Relaxed structures from a DFT study of cyclo[CH2CH2CH2CH2CH2CH2CH2CH2] adsorbed on Ir(111)

They can include metastable forms and reference structures, such as a clean host or a free molecule. Learned potentials proposed many of the starting structures, and made any amorphous part.

A slab (C8H16Ir96), relaxed in rev-vdW-DF2 with the first 64 atoms held:
120
Lattice="10.9144 0 0 -5.4572 9.4522 0 0 0 30" pbc="T T F"
Ir 1.364 0.788 6
Ir 4.093 0.788 6
Ir 6.822 0.788 6
Ir 9.55 0.788 6
Ir 0 3.151 6
Ir 2.729 3.151 6
Ir 5.457 3.151 6
Ir 8.186 3.151 6
Ir -1.364 5.514 6
Ir 1.364 5.514 6
Ir 4.093 5.514 6
Ir 6.822 5.514 6
Ir -2.729 7.877 6
Ir 0 7.877 6
Ir 2.729 7.877 6
Ir 5.457 7.877 6
Ir 0 0 8.228
Ir 2.729 0 8.228
Ir 5.457 0 8.228
Ir 8.186 0 8.228
Ir -1.364 2.363 8.228
Ir 1.364 2.363 8.228
Ir 4.093 2.363 8.228
Ir 6.822 2.363 8.228
Ir -2.729 4.726 8.228
Ir 0 4.726 8.228
Ir 2.729 4.726 8.228
Ir 5.457 4.726 8.228
Ir -4.093 7.089 8.228
Ir -1.364 7.089 8.228
Ir 1.364 7.089 8.228
Ir 4.093 7.089 8.228
Ir 0 1.575 10.456
Ir 2.729 1.575 10.456
Ir 5.457 1.575 10.456
Ir 8.186 1.575 10.456
Ir -1.364 3.938 10.456
Ir 1.364 3.938 10.456
Ir 4.093 3.938 10.456
Ir 6.822 3.938 10.456
Ir -2.729 6.301 10.456
Ir 0 6.301 10.456
Ir 2.729 6.301 10.456
Ir 5.457 6.301 10.456
Ir -4.093 8.665 10.456
Ir -1.364 8.665 10.456
Ir 1.364 8.665 10.456
Ir 4.093 8.665 10.456
Ir 1.364 0.788 12.684
Ir 4.093 0.788 12.684
Ir 6.822 0.788 12.684
Ir 9.55 0.788 12.684
Ir 0 3.151 12.684
Ir 2.729 3.151 12.684
Ir 5.457 3.151 12.684
Ir 8.186 3.151 12.684
Ir -1.364 5.514 12.684
Ir 1.364 5.514 12.684
Ir 4.093 5.514 12.684
Ir 6.822 5.514 12.684
Ir -2.729 7.877 12.684
Ir 0 7.877 12.684
Ir 2.729 7.877 12.684
Ir 5.457 7.877 12.684
Ir -1.36 2.361 14.902
Ir 1.369 2.362 14.905
Ir 4.096 2.361 14.903
Ir 6.825 2.361 14.903
Ir -2.726 4.724 14.899
Ir 0.005 4.724 14.905
Ir 2.732 4.725 14.91
Ir 5.46 4.724 14.904
Ir -4.088 7.087 14.899
Ir -1.362 7.088 14.899
Ir 1.368 7.087 14.903
Ir 4.096 7.087 14.903
Ir -5.452 9.449 14.898
Ir -2.724 9.449 14.899
Ir 0.003 9.45 14.899
Ir 2.733 9.45 14.902
Ir 0.01 1.564 17.083
Ir 2.741 1.559 17.084
Ir 5.472 1.564 17.084
Ir 8.199 1.568 17.087
Ir -1.357 3.93 17.083
Ir 1.374 3.928 17.093
Ir 4.116 3.923 17.09
Ir 6.84 3.93 17.084
Ir -2.716 6.294 17.084
Ir 0.003 6.3 17.084
Ir 2.74 6.306 17.092
Ir 5.477 6.298 17.084
Ir -4.08 8.658 17.085
Ir -1.352 8.657 17.084
Ir 1.375 8.663 17.082
Ir 4.108 8.664 17.083
H 1.718 4.157 19.276
H 2.65 6.227 19.298
H 3.957 3.886 19.406
H 5.078 6.073 19.822
H 0.281 3.392 19.957
H 0.151 5.77 20.162
C 1.202 3.922 20.253
C 3.033 6.455 20.336
H 3.273 7.53 20.297
H 2.218 2.055 20.366
C 4.309 4.166 20.437
H 5.35 3.808 20.469
C 4.337 5.69 20.554
C 0.79 5.243 20.897
C 2.08 2.936 21.021
C 1.897 6.211 21.346
C 3.468 3.41 21.484
H 4.737 5.959 21.551
H 1.41 7.174 21.568
H 4.022 2.514 21.803
H 0.136 5.027 21.762
H 1.518 2.572 21.9
H 2.336 5.873 22.299
H 3.375 4.036 22.386

A slab (C8H16Ir96), relaxed in rev-vdW-DF2 with the first 64 atoms held:
120
Lattice="10.9144 0 0 -5.4572 9.4522 0 0 0 30" pbc="T T F"
Ir 1.364 0.788 6
Ir 4.093 0.788 6
Ir 6.822 0.788 6
Ir 9.55 0.788 6
Ir 0 3.151 6
Ir 2.729 3.151 6
Ir 5.457 3.151 6
Ir 8.186 3.151 6
Ir -1.364 5.514 6
Ir 1.364 5.514 6
Ir 4.093 5.514 6
Ir 6.822 5.514 6
Ir -2.729 7.877 6
Ir 0 7.877 6
Ir 2.729 7.877 6
Ir 5.457 7.877 6
Ir 0 0 8.228
Ir 2.729 0 8.228
Ir 5.457 0 8.228
Ir 8.186 0 8.228
Ir -1.364 2.363 8.228
Ir 1.364 2.363 8.228
Ir 4.093 2.363 8.228
Ir 6.822 2.363 8.228
Ir -2.729 4.726 8.228
Ir 0 4.726 8.228
Ir 2.729 4.726 8.228
Ir 5.457 4.726 8.228
Ir -4.093 7.089 8.228
Ir -1.364 7.089 8.228
Ir 1.364 7.089 8.228
Ir 4.093 7.089 8.228
Ir 0 1.575 10.456
Ir 2.729 1.575 10.456
Ir 5.457 1.575 10.456
Ir 8.186 1.575 10.456
Ir -1.364 3.938 10.456
Ir 1.364 3.938 10.456
Ir 4.093 3.938 10.456
Ir 6.822 3.938 10.456
Ir -2.729 6.301 10.456
Ir 0 6.301 10.456
Ir 2.729 6.301 10.456
Ir 5.457 6.301 10.456
Ir -4.093 8.665 10.456
Ir -1.364 8.665 10.456
Ir 1.364 8.665 10.456
Ir 4.093 8.665 10.456
Ir 1.364 0.788 12.684
Ir 4.093 0.788 12.684
Ir 6.822 0.788 12.684
Ir 9.55 0.788 12.684
Ir 0 3.151 12.684
Ir 2.729 3.151 12.684
Ir 5.457 3.151 12.684
Ir 8.186 3.151 12.684
Ir -1.364 5.514 12.684
Ir 1.364 5.514 12.684
Ir 4.093 5.514 12.684
Ir 6.822 5.514 12.684
Ir -2.729 7.877 12.684
Ir 0 7.877 12.684
Ir 2.729 7.877 12.684
Ir 5.457 7.877 12.684
Ir -1.36 2.363 14.902
Ir 1.368 2.361 14.902
Ir 4.097 2.361 14.901
Ir 6.826 2.361 14.903
Ir -2.723 4.723 14.903
Ir 0.006 4.726 14.91
Ir 2.731 4.724 14.907
Ir 5.462 4.724 14.9
Ir -4.091 7.087 14.898
Ir -1.36 7.087 14.903
Ir 1.368 7.087 14.904
Ir 4.095 7.085 14.904
Ir -5.453 9.449 14.896
Ir -2.726 9.45 14.897
Ir 0.004 9.451 14.9
Ir 2.734 9.45 14.899
Ir 0.01 1.559 17.08
Ir 2.746 1.561 17.081
Ir 5.47 1.568 17.087
Ir 8.197 1.566 17.085
Ir -1.362 3.924 17.092
Ir 1.38 3.921 17.094
Ir 4.115 3.927 17.082
Ir 6.832 3.931 17.086
Ir -2.724 6.296 17.082
Ir 0.007 6.303 17.094
Ir 2.75 6.3 17.092
Ir 5.474 6.294 17.084
Ir -4.08 8.657 17.083
Ir -1.354 8.664 17.081
Ir 1.379 8.669 17.079
Ir 4.107 8.661 17.083
H 0.128 6.287 19.241
H 1.29 3.945 19.25
H 2.489 6.217 19.399
H -1.057 4.025 19.485
H 2.033 2.65 20.18
H -0.582 7.607 20.162
C 1.56 3.637 20.306
C -0.105 6.624 20.297
H 3.597 4.293 20.411
H -2.136 5.973 20.492
C 2.459 6.088 20.516
C -0.994 4.179 20.593
C 2.623 4.604 20.831
C -1.148 5.67 20.882
H 3.363 6.611 20.873
H -1.884 3.665 20.994
C 1.227 6.825 21.045
H 1.463 7.901 21.014
H 0.021 2.382 21.119
C 0.256 3.458 21.107
H 2.707 4.471 21.926
H -1.191 5.827 21.977
H 1.084 6.577 22.114
H 0.435 3.741 22.161

A slab (C8H16Ir96), relaxed in rev-vdW-DF2 with the first 64 atoms held:
120
Lattice="10.9144 0 0 -5.4572 9.4522 0 0 0 30" pbc="T T F"
Ir 1.364 0.788 6
Ir 4.093 0.788 6
Ir 6.822 0.788 6
Ir 9.55 0.788 6
Ir 0 3.151 6
Ir 2.729 3.151 6
Ir 5.457 3.151 6
Ir 8.186 3.151 6
Ir -1.364 5.514 6
Ir 1.364 5.514 6
Ir 4.093 5.514 6
Ir 6.822 5.514 6
Ir -2.729 7.877 6
Ir 0 7.877 6
Ir 2.729 7.877 6
Ir 5.457 7.877 6
Ir 0 0 8.228
Ir 2.729 0 8.228
Ir 5.457 0 8.228
Ir 8.186 0 8.228
Ir -1.364 2.363 8.228
Ir 1.364 2.363 8.228
Ir 4.093 2.363 8.228
Ir 6.822 2.363 8.228
Ir -2.729 4.726 8.228
Ir 0 4.726 8.228
Ir 2.729 4.726 8.228
Ir 5.457 4.726 8.228
Ir -4.093 7.089 8.228
Ir -1.364 7.089 8.228
Ir 1.364 7.089 8.228
Ir 4.093 7.089 8.228
Ir 0 1.575 10.456
Ir 2.729 1.575 10.456
Ir 5.457 1.575 10.456
Ir 8.186 1.575 10.456
Ir -1.364 3.938 10.456
Ir 1.364 3.938 10.456
Ir 4.093 3.938 10.456
Ir 6.822 3.938 10.456
Ir -2.729 6.301 10.456
Ir 0 6.301 10.456
Ir 2.729 6.301 10.456
Ir 5.457 6.301 10.456
Ir -4.093 8.665 10.456
Ir -1.364 8.665 10.456
Ir 1.364 8.665 10.456
Ir 4.093 8.665 10.456
Ir 1.364 0.788 12.684
Ir 4.093 0.788 12.684
Ir 6.822 0.788 12.684
Ir 9.55 0.788 12.684
Ir 0 3.151 12.684
Ir 2.729 3.151 12.684
Ir 5.457 3.151 12.684
Ir 8.186 3.151 12.684
Ir -1.364 5.514 12.684
Ir 1.364 5.514 12.684
Ir 4.093 5.514 12.684
Ir 6.822 5.514 12.684
Ir -2.729 7.877 12.684
Ir 0 7.877 12.684
Ir 2.729 7.877 12.684
Ir 5.457 7.877 12.684
Ir -1.361 2.361 14.902
Ir 1.37 2.36 14.897
Ir 4.098 2.359 14.897
Ir 6.825 2.362 14.899
Ir -2.725 4.724 14.903
Ir 0.004 4.724 14.902
Ir 2.733 4.724 14.904
Ir 5.46 4.726 14.905
Ir -4.091 7.087 14.905
Ir -1.362 7.087 14.899
Ir 1.37 7.086 14.906
Ir 4.096 7.088 14.909
Ir -5.454 9.449 14.904
Ir 2.734 9.449 14.906
Ir -2.723 9.45 14.897
Ir 0.003 9.451 14.898
Ir 0.016 1.574 17.082
Ir 2.741 1.568 17.084
Ir 5.47 1.568 17.084
Ir 8.196 1.574 17.083
Ir -1.351 3.931 17.087
Ir 1.373 3.925 17.082
Ir 4.108 3.92 17.08
Ir 6.837 3.926 17.085
Ir -2.71 6.294 17.085
Ir 0.006 6.293 17.083
Ir 2.733 6.289 17.094
Ir 5.484 6.287 17.095
Ir -4.07 8.661 17.081
Ir -1.352 8.657 17.084
Ir 1.365 8.664 17.083
Ir 4.106 8.667 17.094
H 2.889 6.518 19.233
H 3.971 8.416 19.235
H 5.345 6.38 19.331
H 10.231 0.357 19.961
H 2.108 5.107 19.95
C 2.677 6.009 20.224
C 4.292 8.856 20.228
H 7.741 0.176 20.382
H 0.978 7.329 20.386
H 4.242 4.562 20.523
C 5.246 6.434 20.455
H -4.578 8.256 20.532
C 4.023 5.596 20.838
H 6.15 5.92 20.824
C 5.335 7.911 20.844
C 1.756 6.911 21.053
C 3.04 9.179 21.052
H 8.776 0.523 21.766
H 1.22 6.26 21.767
H 3.928 5.562 21.94
C 2.409 8.04 21.852
H 5.313 8.007 21.946
H 3.158 7.616 22.543
H 1.632 8.479 22.499

A slab (C8H16Ir96), relaxed in rev-vdW-DF2 with the first 64 atoms held:
120
Lattice="10.9144 0 0 -5.4572 9.4522 0 0 0 30" pbc="T T F"
Ir 1.364 0.788 6
Ir 4.093 0.788 6
Ir 6.822 0.788 6
Ir 9.55 0.788 6
Ir 0 3.151 6
Ir 2.729 3.151 6
Ir 5.457 3.151 6
Ir 8.186 3.151 6
Ir -1.364 5.514 6
Ir 1.364 5.514 6
Ir 4.093 5.514 6
Ir 6.822 5.514 6
Ir -2.729 7.877 6
Ir 0 7.877 6
Ir 2.729 7.877 6
Ir 5.457 7.877 6
Ir 0 0 8.228
Ir 2.729 0 8.228
Ir 5.457 0 8.228
Ir 8.186 0 8.228
Ir -1.364 2.363 8.228
Ir 1.364 2.363 8.228
Ir 4.093 2.363 8.228
Ir 6.822 2.363 8.228
Ir -2.729 4.726 8.228
Ir 0 4.726 8.228
Ir 2.729 4.726 8.228
Ir 5.457 4.726 8.228
Ir -4.093 7.089 8.228
Ir -1.364 7.089 8.228
Ir 1.364 7.089 8.228
Ir 4.093 7.089 8.228
Ir 0 1.575 10.456
Ir 2.729 1.575 10.456
Ir 5.457 1.575 10.456
Ir 8.186 1.575 10.456
Ir -1.364 3.938 10.456
Ir 1.364 3.938 10.456
Ir 4.093 3.938 10.456
Ir 6.822 3.938 10.456
Ir -2.729 6.301 10.456
Ir 0 6.301 10.456
Ir 2.729 6.301 10.456
Ir 5.457 6.301 10.456
Ir -4.093 8.665 10.456
Ir -1.364 8.665 10.456
Ir 1.364 8.665 10.456
Ir 4.093 8.665 10.456
Ir 1.364 0.788 12.684
Ir 4.093 0.788 12.684
Ir 6.822 0.788 12.684
Ir 9.55 0.788 12.684
Ir 0 3.151 12.684
Ir 2.729 3.151 12.684
Ir 5.457 3.151 12.684
Ir 8.186 3.151 12.684
Ir -1.364 5.514 12.684
Ir 1.364 5.514 12.684
Ir 4.093 5.514 12.684
Ir 6.822 5.514 12.684
Ir -2.729 7.877 12.684
Ir 0 7.877 12.684
Ir 2.729 7.877 12.684
Ir 5.457 7.877 12.684
Ir 0.004 -0.001 14.907
Ir 8.191 0 14.909
Ir -1.361 2.361 14.905
Ir 1.366 2.359 14.907
Ir 4.096 2.361 14.899
Ir 6.826 2.36 14.903
Ir -2.725 4.725 14.9
Ir 0.005 4.724 14.9
Ir 2.733 4.722 14.897
Ir 5.46 4.723 14.898
Ir -4.089 7.087 14.9
Ir -1.36 7.088 14.903
Ir 1.369 7.088 14.902
Ir 4.097 7.086 14.9
Ir -2.725 9.45 14.902
Ir 0.004 9.449 14.902
Ir 0.019 1.568 17.096
Ir 2.748 1.568 17.083
Ir 5.464 1.568 17.083
Ir 8.189 1.573 17.095
Ir -1.351 3.944 17.08
Ir 1.379 3.936 17.083
Ir 4.105 3.931 17.084
Ir 6.832 3.937 17.082
Ir -2.715 6.294 17.086
Ir 0.013 6.292 17.085
Ir 2.74 6.288 17.081
Ir 5.473 6.29 17.082
Ir -4.071 8.649 17.084
Ir 4.109 8.646 17.086
Ir -1.351 8.657 17.087
Ir 1.37 8.652 17.089
H -0.254 1.306 19.218
H 8.294 1.611 19.281
H 4.105 8.863 19.396
H 1.758 8.653 19.678
H 0.82 2.252 20.241
H 3.825 7.306 20.153
C -0.043 1.57 20.3
C 8.249 1.89 20.376
H 7.593 2.775 20.394
H -1.144 3.386 20.45
C 3.78 8.386 20.361
H -4.329 9.23 20.368
C 2.329 8.783 20.624
C -1.261 2.349 20.81
C 0.413 0.302 21.029
C 7.556 0.756 21.142
H 6.469 0.936 21.123
H 1.877 8.072 21.337
C 4.776 8.777 21.469
H 0.992 0.604 21.919
H -1.23 2.407 21.915
H 5.264 7.873 21.867
H 7.848 0.826 22.205
H 4.225 9.215 22.318
